Relaxed structures: P63/mmc MoS2(0001) on Fm-3m Li2O(111)

1 cell of MoS2(0001) on 1 of Li2O(111), with [1-210] along [10-1]; the film is strained by +1.7% and +1.7% in the plane and −0.3% along its normal. The learned potential PET-MAD placed the film on the substrate, for up to three pairs of terminations. DFT then relaxed up to 6 Å on each side of the interface, with the rest of the substrate held and the rest of the film rigid, and the same atoms of each slab alone.

The interface (14 Li, 4 Mo, 7 O and 8 S atoms), relaxed in r2SCAN+rVV10:
33
Lattice="3.2277 0 0 -1.6139 2.7953 0 0 0 56" pbc="T T F"
Li 0.002 1.861 7.41
O -1.611 2.794 8.038
Li 1.618 0.932 8.696
Li 1.614 2.793 10.008
O 1.619 0.931 10.665
Li 0.001 1.862 11.312
Li 1.614 0.932 12.617
O 0 1.864 13.276
Li 0 0 13.935
Li 0 1.864 15.253
O 0 0 15.911
Li 1.614 0.932 16.57
Li 0 0 17.888
O 1.614 0.932 18.547
Li 0 1.864 19.206
Li 1.614 0.933 20.522
O 0 1.865 21.179
Li 0 0.002 21.836
Li 0 1.866 23.164
O 0 0.002 23.815
Li 1.614 0.934 24.463
S 1.615 0.954 27.087
Mo 0.001 1.886 28.624
S 1.615 0.954 30.163
S 0.004 1.887 33.255
Mo 1.617 0.955 34.797
S 0.004 1.887 36.34
S 1.619 0.96 39.438
Mo 0.005 1.892 40.981
S 1.619 0.96 42.524
S 0.003 1.891 45.566
Mo 1.618 0.959 47.109
S 0.004 1.891 48.651

The strained slab of P63/mmc MoS2(0001) alone (4 Mo and 8 S atoms), relaxed in r2SCAN+rVV10:
12
Lattice="3.2277 0 0 -1.6139 2.7953 0 0 0 34.56" pbc="T T F"
S 1.619 0.957 6.506
Mo 0.005 1.889 8.043
S 1.619 0.957 9.582
S 0.005 1.888 12.643
Mo 1.619 0.957 14.185
S 0.005 1.888 15.728
S 1.62 0.962 18.826
Mo 0.006 1.894 20.369
S 1.62 0.962 21.912
S 0.005 1.893 24.954
Mo 1.62 0.96 26.497
S 0.005 1.893 28.039
